Relaxed structures from a DFT study of interstitial H near the interface of amorphous ZrO2 on amorphous Al2O3

They can include metastable forms and reference structures, such as a clean host or a free molecule. Learned potentials proposed many of the starting structures, and made any amorphous part.

A periodic cell (Al52HO158Zr40, charge -1), relaxed in r2SCAN:
251
Lattice="11 0 0 0 11 0 0 0 23.5601" pbc="T T T"
O 0.708 4.505 0.141
Al 3.282 7.126 0.072
Zr 0.019 6.556 0.173
Zr 4.619 2.248 0.423
Zr 1.104 9.464 0.384
O 9.604 3.089 0.514
O 3.726 5.397 0.529
O 7.096 7.241 0.513
O 2.301 0.148 0.552
Zr 8.123 1.78 0.823
Zr 4.485 9.971 1.031
O 10.092 8.28 1.052
Zr 8.033 8.919 1.061
O 1.671 7.542 1.253
O 8.636 10.922 1.328
O 4.385 7.75 1.399
O 7.426 4.961 1.603
O 0.857 1.944 1.655
O 6.313 9.825 1.763
Zr 5.342 5.773 1.889
O 4.325 1.055 1.978
O 4.987 3.649 1.991
O 10.225 5.859 2.109
Zr 0.012 3.808 2.18
O 0.746 9.808 2.384
O 6.943 1.576 2.552
O 3.306 9.846 2.656
Zr 2.079 0.584 2.756
O 1.605 4.318 3.11
Zr 10.624 8.039 3.073
O 8.484 8.945 3.112
Zr 2.965 7.903 3.229
O 6.63 6.702 3.349
Zr 8.267 5.323 3.429
O 3.936 6.114 3.378
Zr 7.386 10.764 3.506
Zr 5.187 2.356 3.582
O 9.485 3.589 3.57
O 1.239 7.054 3.914
O 3.317 1.536 4.12
O 9.081 0.725 4.162
O 6.921 3.884 4.19
O 0.973 0.752 4.45
O 9.368 6.952 4.384
O 6.031 9.54 4.469
O 4.393 3.867 4.688
Zr 2.665 4.996 4.673
Zr 7.431 7.936 4.863
Zr 8.35 2.481 5.015
O 10.886 8.951 4.969
O 6.512 1.369 5.084
O 3.44 8.427 5.077
Zr 10.401 10.828 5.505
O 7.498 5.945 5.639
O 8.432 9.691 5.62
O 1.834 3.376 5.66
Zr 2.348 1.395 5.969
Zr 5.788 4.736 5.972
Zr 10.904 7.127 6.081
O 10.136 5.14 6.235
O 1.552 5.881 6.183
Zr 4.724 9.398 6.211
O 4.16 0.4 6.326
O 10.021 1.94 6.281
O 4.094 5.81 6.501
O 7.683 3.44 6.684
O 6.49 8.275 6.662
O 1.302 10.842 6.741
O 4.905 3.235 7.193
Zr 0.659 4.1 7.2
Zr 5.745 1.397 7.487
Zr 8.477 5.233 7.507
O 1.059 8.079 7.476
O 9.32 7.324 7.618
Zr 7.81 9.665 7.569
O 9.928 10.436 7.561
O 7.775 0.788 7.658
O 1.535 2.281 7.918
O 6.438 5.331 7.917
Zr 2.807 6.786 7.883
O 3.699 8.768 7.988
O 5.836 10.32 7.957
Zr 9.54 1.586 8.27
O 9.926 3.698 8.399
Zr 0.758 9.867 8.421
O 1.181 5.484 8.556
O 4.029 1.01 8.927
Zr 5.159 4.27 9.027
O 6.221 2.46 9.236
O 10.987 0.716 9.533
O 8.584 5.578 9.547
O 4.288 6.151 9.485
O 8.4 9.28 9.487
O 3.261 3.667 9.617
Zr 4.33 10.014 9.568
Zr 2.259 1.808 9.771
O 2.189 10.45 9.83
Zr 9.476 7.44 9.881
O 0.076 8.712 10.029
O 8.951 2.17 10.154
Zr 2.25 5.357 10.344
O 5.781 8.528 10.253
O 2.349 7.442 10.391
O 0.826 3.708 10.59
Zr 9.658 4.08 10.575
O 5.878 10.996 10.67
Zr 5.64 1.909 11.107
O 5.596 4.069 11.099
O 10.576 6.078 11.097
Zr 4.421 7.262 11.2
Zr 7.293 9.616 11.179
Zr 10.201 0.906 11.474
O 3.718 1.701 11.469
Zr 1.582 9.067 11.509
O 3.694 9.228 11.507
O 8.45 7.833 11.589
O 1.315 1.475 11.756
O 8.244 0.343 11.968
O 8.3 4.474 12.163
O 10.224 2.78 12.299
Al 0.927 3.286 12.33
Al 6.586 4.817 12.278
O 6.162 6.529 12.3
O 10.951 10.154 12.298
O 3.247 5.979 12.474
Al 10.67 6.319 12.836
Al 2.737 1.275 12.91
O 6.492 2.101 12.956
O 0.927 7.59 13.045
Al 7.55 7.357 13.112
O 6.974 9.095 13.173
O 0.649 4.88 13.263
O 2.113 10.494 13.422
Al 8.128 1.32 13.537
O 2.225 2.966 13.546
O 9.055 6.352 13.729
O 4.246 0.661 13.812
H 4.271 5.607 13.762
Al 2.351 6.807 13.758
O 9.827 0.745 13.899
Al 8.452 4.537 14.125
O 6.663 4.554 14.052
Al 0.325 10.679 14.056
O 3.465 8.166 14.217
Al 5.645 1.499 14.396
Al 3.577 10.035 14.422
O 8.66 2.811 14.488
O 7.033 0.434 14.741
O 4.523 5.734 14.72
Al 1.538 4.13 14.833
Al 6.865 9.656 14.843
O 6.744 7.335 14.934
O 0.886 1.211 15.071
Al 10.251 2.126 15.092
Al 4.887 7.545 15.178
O 2.009 5.877 15.259
Al 5.571 4.484 15.395
O 5.168 9.472 15.408
O 10.839 9.647 15.415
O 10.851 3.84 15.503
O 5.284 2.72 15.647
O 8.245 9.161 15.835
O 8.437 5.199 15.974
O 3.117 10.842 15.96
Al 8.216 7.284 16.064
Al 2.204 1.365 16.216
O 2.409 3.219 16.167
O 9.997 7.07 16.383
O 9.692 1.224 16.524
Al 9.335 10.42 16.543
Al 10.268 5.192 16.612
Al 0.06 8.453 16.7
O 4.295 7.258 16.822
Al 2.322 6.266 17.009
O 5.892 4.875 17.103
Al 4.325 10.299 17.204
O 1.637 7.923 17.348
Al 5.551 2.332 17.427
Al 7.687 4.673 17.545
O 0.751 5.503 17.533
O 5.364 0.652 17.639
O 7.28 2.843 17.583
O 7.365 7.118 17.655
Al 8.566 1.662 17.768
O 10.342 9.682 17.829
O 8.032 10.994 17.793
O 2.504 1.548 17.926
Al 2.534 3.388 17.965
Al 5.612 7.56 17.964
O 9.589 4.388 18.116
O 3.208 5.152 18.101
O 5.51 9.275 18.132
O 2.95 10.071 18.388
O 4.424 3.134 18.604
Al 4.916 4.944 18.669
Al 6.804 10.286 18.818
Al 2.117 8.657 18.892
O 1.146 3.531 19.123
Al 0.157 5.045 19.211
O 9.169 2.058 19.346
O 7.622 5.123 19.28
O 5.308 6.566 19.35
Al 2.661 0.507 19.447
Al 7.998 6.987 19.446
Al 10.668 10.369 19.436
O 9.726 6.889 19.649
O 7.606 8.878 19.638
O 0.833 0.634 19.716
Al 8.811 3.841 19.8
O 0.678 8.991 19.861
O 1.121 6.248 20.152
O 3.053 7.914 20.152
O 6.673 0.426 20.258
Al 0.954 2.302 20.385
O 2.712 1.997 20.472
O 5.318 4.432 20.465
Al 3.946 3.204 20.599
Al 10.997 7.551 20.612
O 9.431 10.775 20.589
Al 8.242 1.265 20.707
O 10.255 4.253 20.744
O 3.728 10.633 20.742
O 7.799 3.03 21.027
Al 2.689 6.306 21
O 7.25 6.992 21.149
Al 5.721 6.088 21.18
O 2.949 4.52 21.331
Al 5.254 0.286 21.439
Al 7.23 8.732 21.359
Al 3.948 8.875 21.382
O 5.043 2.217 21.59
O 5.639 9.372 21.688
Al 6.361 3.458 21.85
O 4.313 6.944 21.927
O 0.412 2.405 22.091
O 0.044 8.061 22.309
Al 9.482 10.635 22.356
O 8.422 1.025 22.474
Al 10.325 3.852 22.566
O 6.391 5.076 22.579
O 1.934 6.348 22.644
O 8.368 9.286 22.579
O 9.393 5.495 22.944
O 3.098 8.918 23.029
Al 2.464 4.542 23.108
O 0.042 10.955 23.062
O 5.088 0.35 23.216
O 2.739 2.769 23.415
Al 1.244 1.526 23.484
O 6.562 2.705 23.498
Al 7.735 5.694 23.548

A periodic cell (Al52HO158Zr40, charge +1), relaxed in r2SCAN:
251
Lattice="11 0 0 0 11 0 0 0 23.5601" pbc="T T T"
O 0.684 4.501 0.138
Al 3.262 7.129 0.096
Zr -0.001 6.552 0.161
Zr 4.609 2.237 0.424
Zr 1.094 9.462 0.381
O 9.587 3.085 0.52
O 7.052 7.234 0.514
O 2.296 0.144 0.573
O 3.708 5.404 0.56
Zr 8.114 1.77 0.821
O 10.073 8.285 1.042
Zr 8.011 8.901 1.064
Zr 4.469 9.973 1.055
O 1.634 7.545 1.291
O 4.357 7.767 1.426
O 8.587 10.917 1.416
O 7.425 4.972 1.594
O 0.834 1.934 1.662
O 6.298 9.807 1.774
Zr 5.343 5.783 1.875
O 4.331 1.056 1.993
O 4.992 3.657 2
O 10.199 5.858 2.109
Zr 10.993 3.794 2.154
O 0.744 9.812 2.389
O 6.956 1.598 2.594
O 3.316 9.858 2.725
Zr 2.081 0.594 2.76
Zr 10.629 8.057 3.042
O 1.616 4.317 3.055
O 8.494 8.924 3.114
Zr 2.96 7.921 3.268
Zr 8.29 5.337 3.391
O 3.932 6.139 3.378
O 6.641 6.696 3.379
Zr 7.431 10.768 3.467
Zr 5.191 2.376 3.586
O 9.494 3.601 3.577
O 1.229 7.056 3.943
O 3.308 1.588 4.116
O 9.088 0.744 4.184
O 6.944 3.915 4.215
O 9.393 6.955 4.394
O 0.988 0.757 4.463
O 6.044 9.559 4.46
Zr 2.663 4.976 4.592
O 4.408 3.904 4.7
Zr 7.459 7.937 4.872
Zr 8.362 2.502 5.021
O 10.902 8.974 4.951
O 6.498 1.433 5.154
O 3.428 8.378 5.182
Zr 10.42 10.843 5.506
O 1.803 3.396 5.638
O 8.459 9.698 5.617
O 7.531 5.975 5.703
Zr 2.359 1.42 5.967
Zr 5.832 4.757 5.978
Zr 10.942 7.146 6.022
Zr 4.782 9.458 6.149
O 1.626 5.912 6.163
O 4.173 0.432 6.305
O 10.054 1.974 6.277
O 10.209 5.185 6.296
O 4.184 5.92 6.458
O 7.721 3.462 6.717
O 6.513 8.32 6.665
O 1.337 10.863 6.761
O 4.873 3.268 7.195
Zr 0.752 4.136 7.215
Zr 5.783 1.436 7.427
O 1.107 8.094 7.438
Zr 8.501 5.253 7.531
O 7.81 0.822 7.638
O 9.374 7.346 7.638
Zr 7.833 9.71 7.558
O 9.957 10.465 7.563
Zr 2.9 6.92 7.663
O 1.597 2.334 7.919
O 5.845 10.375 7.941
O 6.441 5.317 7.974
O 3.767 8.765 7.982
Zr 9.58 1.623 8.245
O 10.028 3.748 8.435
Zr 0.79 9.891 8.432
O 1.55 5.482 8.55
O 4.028 1.035 8.919
Zr 5.113 4.248 9.023
O 6.207 2.451 9.226
O 4.109 6.09 9.43
O 0.031 0.75 9.521
O 8.431 9.334 9.479
Zr 4.34 10.072 9.545
O 8.618 5.599 9.57
Zr 2.268 1.802 9.788
O 3.229 3.671 9.778
Zr 9.536 7.469 9.825
O 2.225 10.445 9.837
O 0.105 8.734 10.031
O 8.957 2.186 10.126
O 5.824 8.518 10.184
O 2.323 7.437 10.322
Zr 2.134 5.356 10.488
O 0.837 3.719 10.642
Zr 9.622 4.069 10.606
O 5.848 10.974 10.724
Zr 5.63 1.923 11.098
O 5.602 4.089 11.078
O 10.694 6.074 11.06
Zr 4.5 7.292 11.089
Zr 7.33 9.649 11.163
Zr 10.205 0.868 11.458
O 3.715 1.643 11.474
O 8.543 7.889 11.519
O 3.714 9.141 11.493
Zr 1.59 8.989 11.562
O 1.295 1.451 11.766
O 8.217 0.383 11.939
O 8.253 4.471 12.191
O 3.28 5.934 12.219
O 6.245 6.582 12.228
O 10.181 2.754 12.277
Al 6.533 4.839 12.302
O 10.944 10.115 12.295
Al 0.893 3.189 12.372
Al 10.804 6.299 12.831
Al 2.743 1.234 12.919
O 6.467 2.188 12.951
Al 7.706 7.37 12.978
O 1.138 7.477 13.016
O 0.708 4.808 13.207
O 7.082 9.061 13.182
O 2.108 10.489 13.407
Al 8.124 1.389 13.501
O 2.22 2.902 13.563
O 9.139 6.35 13.664
O 4.255 0.638 13.823
Al 2.69 6.604 13.79
O 9.823 0.765 13.854
Al 8.458 4.555 14.129
O 6.63 4.723 14.124
Al 0.311 10.679 14.059
O 3.466 8.195 14.182
Al 5.617 1.55 14.391
Al 3.575 10.019 14.42
O 8.643 2.837 14.482
H 6.662 6.19 14.644
O 7.035 0.503 14.697
O 4.396 5.889 14.689
Al 6.877 9.76 14.792
Al 1.533 4.077 14.853
O 6.783 7.152 14.917
O 0.853 1.18 15.106
Al 10.224 2.111 15.107
Al 4.8 7.577 15.221
O 1.957 5.818 15.262
O 5.228 9.425 15.349
Al 5.323 4.578 15.352
O 10.782 9.631 15.388
O 10.829 3.829 15.481
O 5.189 2.807 15.563
O 8.181 9.128 15.805
O 8.443 5.233 15.962
O 3.077 10.767 15.962
Al 8.251 7.296 16.138
Al 2.189 1.315 16.241
O 2.391 3.177 16.183
O 10.007 7.078 16.399
O 9.61 1.193 16.494
Al 9.3 10.389 16.532
Al 10.252 5.173 16.619
Al 0.071 8.463 16.686
O 4.284 7.378 16.888
Al 2.253 6.237 17.01
O 5.839 4.878 17.066
Al 4.297 10.318 17.242
Al 5.483 2.4 17.344
O 1.624 7.911 17.345
O 5.279 0.729 17.422
O 7.23 2.828 17.505
Al 7.641 4.629 17.493
O 0.712 5.485 17.553
Al 8.48 1.624 17.742
O 7.337 7.154 17.673
O 10.329 9.683 17.811
O 7.992 10.94 17.788
O 2.47 1.522 17.95
Al 2.517 3.369 17.98
Al 5.596 7.625 18.022
O 9.552 4.346 18.091
O 3.189 5.16 18.079
O 5.518 9.351 18.199
O 2.933 10.064 18.419
O 4.391 3.145 18.598
Al 4.897 4.963 18.66
Al 2.108 8.636 18.895
Al 6.885 10.208 18.909
O 1.134 3.53 19.137
Al 0.122 5.037 19.231
O 7.579 5.086 19.233
O 9.084 2.033 19.316
O 5.303 6.576 19.374
Al 10.659 10.364 19.424
Al 2.635 0.495 19.48
Al 7.979 6.919 19.466
O 9.715 6.809 19.649
O 0.811 0.627 19.749
O 7.634 8.805 19.702
Al 8.779 3.812 19.771
O 0.646 8.967 19.839
O 1.103 6.227 20.173
O 3.03 7.904 20.173
O 6.662 0.407 20.265
Al 0.944 2.304 20.4
O 2.7 1.993 20.49
O 5.306 4.424 20.464
Al 3.934 3.201 20.602
Al 10.973 7.531 20.601
O 9.404 10.762 20.568
Al 8.222 1.26 20.72
O 10.222 4.213 20.731
O 3.709 10.622 20.771
Al 2.665 6.301 21.021
O 7.798 3.027 21.054
Al 5.679 6.067 21.202
O 7.245 6.92 21.191
Al 5.242 0.269 21.45
O 2.945 4.519 21.357
Al 7.215 8.662 21.415
Al 3.93 8.865 21.399
O 5.031 2.207 21.6
O 5.632 9.346 21.693
Al 6.344 3.445 21.857
O 4.291 6.944 21.953
O 0.398 2.399 22.104
O 0.019 8.052 22.297
Al 9.486 10.605 22.324
O 8.422 0.99 22.489
Al 10.299 3.841 22.555
O 6.329 5.051 22.616
O 8.363 9.27 22.598
O 1.917 6.35 22.671
O 9.372 5.489 22.937
Al 2.452 4.54 23.129
O 3.076 8.915 23.051
O 0.027 10.944 23.066
O 5.078 0.334 23.229
O 2.726 2.767 23.44
Al 1.235 1.523 23.489
O 6.555 2.684 23.509
Al 7.707 5.694 23.519

A periodic cell (Al52HO158Zr40, charge -1), relaxed in r2SCAN:
251
Lattice="11 0 0 0 11 0 0 0 23.5601" pbc="T T T"
O 0.683 4.507 0.133
Al 3.28 7.125 0.058
Zr 0.007 6.557 0.163
Zr 4.603 2.266 0.428
Zr 1.094 9.461 0.372
O 9.582 3.099 0.515
O 3.718 5.399 0.535
O 2.29 0.151 0.558
O 7.046 7.219 0.57
Zr 8.102 1.788 0.811
O 10.063 8.285 1.042
Zr 4.464 9.982 1.023
Zr 8.005 8.904 1.051
O 1.636 7.543 1.277
O 4.358 7.767 1.4
O 8.573 10.929 1.415
O 7.425 4.959 1.615
O 0.829 1.941 1.657
O 6.288 9.808 1.756
Zr 5.345 5.803 1.88
O 4.319 1.076 1.989
O 4.988 3.675 2.011
O 10.212 5.863 2.113
Zr 10.986 3.807 2.16
O 0.75 9.798 2.386
O 6.938 1.608 2.575
O 3.315 9.867 2.684
Zr 2.078 0.601 2.754
Zr 10.618 8.045 3.048
O 1.605 4.319 3.065
O 8.483 8.926 3.109
Zr 2.941 7.929 3.233
Zr 8.266 5.327 3.429
O 3.914 6.148 3.361
O 6.622 6.687 3.399
Zr 7.415 10.779 3.445
Zr 5.182 2.393 3.596
O 9.486 3.594 3.583
O 1.228 7.04 3.931
O 3.294 1.606 4.106
O 9.071 0.725 4.195
O 6.935 3.907 4.239
O 0.977 0.752 4.45
O 9.385 6.948 4.396
O 6.057 9.567 4.455
Zr 2.65 5 4.606
O 4.396 3.922 4.709
Zr 7.459 7.946 4.889
O 10.908 8.961 4.948
Zr 8.359 2.487 5.039
O 6.496 1.425 5.134
O 3.417 8.435 5.114
Zr 10.415 10.83 5.522
O 1.799 3.405 5.638
O 8.481 9.658 5.649
O 7.534 5.961 5.706
Zr 2.345 1.419 5.965
Zr 5.802 4.793 6.007
Zr 10.934 7.141 6.041
Zr 4.766 9.465 6.139
O 1.623 5.925 6.184
O 4.155 0.441 6.283
O 10.048 1.948 6.291
O 10.214 5.165 6.295
O 4.178 5.971 6.438
O 7.733 3.434 6.736
O 6.495 8.313 6.66
O 1.324 10.852 6.741
O 4.873 3.291 7.21
Zr 0.757 4.122 7.237
Zr 5.775 1.448 7.444
Zr 8.511 5.214 7.545
O 1.087 8.093 7.461
O 7.804 0.818 7.646
O 9.379 7.312 7.621
Zr 7.818 9.711 7.585
O 9.955 10.471 7.572
Zr 2.884 6.922 7.726
O 1.621 2.318 7.911
O 5.834 10.383 7.897
O 6.451 5.305 7.988
O 3.754 8.781 7.95
Zr 9.56 1.63 8.278
O 10.038 3.72 8.438
Zr 0.786 9.914 8.447
O 1.564 5.444 8.56
O 4.054 1.055 8.894
Zr 5.135 4.227 9.074
O 6.236 2.43 9.217
O 4.131 6.068 9.388
O 0.012 0.756 9.534
O 8.447 9.325 9.465
Zr 4.365 10.086 9.533
O 8.666 5.564 9.572
Zr 2.289 1.819 9.804
O 3.242 3.674 9.825
Zr 9.581 7.455 9.789
O 2.241 10.481 9.804
O 0.115 8.766 10.036
O 5.82 8.528 10.078
O 8.962 2.213 10.185
O 2.339 7.445 10.223
Zr 2.105 5.38 10.532
O 0.833 3.688 10.629
Zr 9.625 4.079 10.693
O 5.92 10.95 10.666
O 10.801 6.088 11.018
Zr 4.538 7.292 11.03
Zr 5.669 1.881 11.119
O 5.682 4.026 11.093
Zr 7.328 9.546 11.2
O 8.451 7.758 11.365
O 3.744 9.163 11.441
Zr 10.215 0.867 11.498
O 3.745 1.584 11.457
Zr 1.64 9.02 11.543
O 1.331 1.448 11.768
O 8.292 0.246 11.94
O 6.165 6.608 12.095
O 3.345 5.917 12.164
O 10.229 2.76 12.35
O 8.255 4.549 12.275
O 0 10.123 12.293
Al 0.943 3.186 12.369
Al 6.47 4.908 12.36
Al 10.968 6.39 12.808
Al 2.775 1.227 12.928
O 6.515 1.917 12.933
O 1.351 7.505 12.922
Al 7.903 7.224 12.965
O 0.843 4.85 13.126
O 7.161 8.92 13.207
O 2.137 10.473 13.418
Al 8.104 1.177 13.562
O 2.268 2.908 13.56
O 9.541 6.858 13.617
O 4.255 0.64 13.826
Al 2.81 6.586 13.77
O 9.833 0.71 13.872
H 7.47 6.034 13.942
O 6.337 4.234 14.018
Al 0.347 10.66 14.075
Al 8.143 4.426 14.203
O 3.572 8.192 14.173
Al 5.66 1.446 14.443
O 8.567 2.726 14.492
Al 3.586 10.037 14.467
O 7.019 0.303 14.747
O 4.379 5.83 14.701
Al 1.538 4.126 14.824
Al 6.83 9.465 14.909
O 0.861 1.22 15.057
Al 10.214 2.13 15.055
O 1.957 5.868 15.236
Al 4.796 7.506 15.286
O 10.821 3.852 15.41
Al 5.259 4.47 15.367
O 6.554 7.564 15.362
O 10.858 9.641 15.42
O 5.096 9.589 15.496
O 5.176 2.633 15.716
O 8.379 5.166 15.92
O 8.283 9.17 15.907
O 3.063 10.865 15.98
Al 8.178 7.34 16.145
Al 2.173 1.377 16.217
O 2.378 3.231 16.171
O 9.674 1.254 16.516
O 9.934 7.048 16.462
Al 10.229 5.186 16.568
Al 9.32 10.452 16.568
Al 0.009 8.438 16.696
O 4.127 7.292 16.922
Al 2.301 6.274 16.997
O 5.791 4.884 17.075
Al 4.333 10.274 17.179
O 1.564 7.905 17.368
Al 5.515 2.302 17.47
Al 7.6 4.742 17.541
O 0.725 5.462 17.504
O 7.231 2.87 17.602
O 7.378 7.004 17.736
O 8.021 0.033 17.816
O 5.36 0.617 17.768
Al 8.54 1.705 17.759
O 10.329 9.696 17.831
O 2.464 1.564 17.932
Al 5.593 7.516 17.931
Al 2.473 3.401 17.972
O 9.535 4.412 18.096
O 3.155 5.138 18.124
O 5.52 9.231 18.114
O 2.954 10.065 18.39
O 4.388 3.124 18.641
Al 4.865 4.934 18.67
Al 6.753 10.316 18.793
Al 2.107 8.653 18.873
O 1.093 3.526 19.137
Al 0.112 5.052 19.19
O 9.145 2.065 19.349
O 7.573 5.096 19.325
Al 2.649 0.504 19.435
O 5.275 6.552 19.353
Al 10.657 10.365 19.428
Al 7.98 6.97 19.488
O 7.584 8.892 19.635
O 0.819 0.625 19.723
O 9.706 6.878 19.688
Al 8.772 3.834 19.792
O 0.668 8.992 19.862
O 1.095 6.234 20.153
O 3.021 7.913 20.162
O 6.662 0.411 20.297
Al 0.93 2.289 20.386
O 2.686 1.987 20.486
O 5.29 4.426 20.488
Al 3.92 3.196 20.594
Al 10.994 7.554 20.609
O 9.423 10.777 20.589
Al 8.228 1.258 20.712
O 10.21 4.258 20.745
O 3.71 10.633 20.754
Al 2.665 6.3 20.989
O 7.788 3.014 21.057
Al 5.697 6.09 21.17
O 7.218 7.012 21.18
O 2.923 4.516 21.34
Al 7.198 8.762 21.342
Al 3.924 8.879 21.376
Al 5.232 0.29 21.45
O 5.014 2.22 21.61
O 5.609 9.375 21.73
Al 6.335 3.466 21.84
O 4.292 6.946 21.934
O 0.386 2.401 22.095
O 0.043 8.075 22.313
Al 9.48 10.617 22.337
O 8.417 1.002 22.496
Al 10.297 3.855 22.546
O 6.371 5.08 22.587
O 8.344 9.286 22.588
O 1.919 6.352 22.651
O 9.372 5.509 22.955
O 3.071 8.92 23.035
Al 2.447 4.546 23.109
O 0.016 10.955 23.086
O 5.077 0.368 23.233
O 2.715 2.775 23.436
Al 1.226 1.53 23.483
O 6.547 2.717 23.507
Al 7.713 5.693 23.548
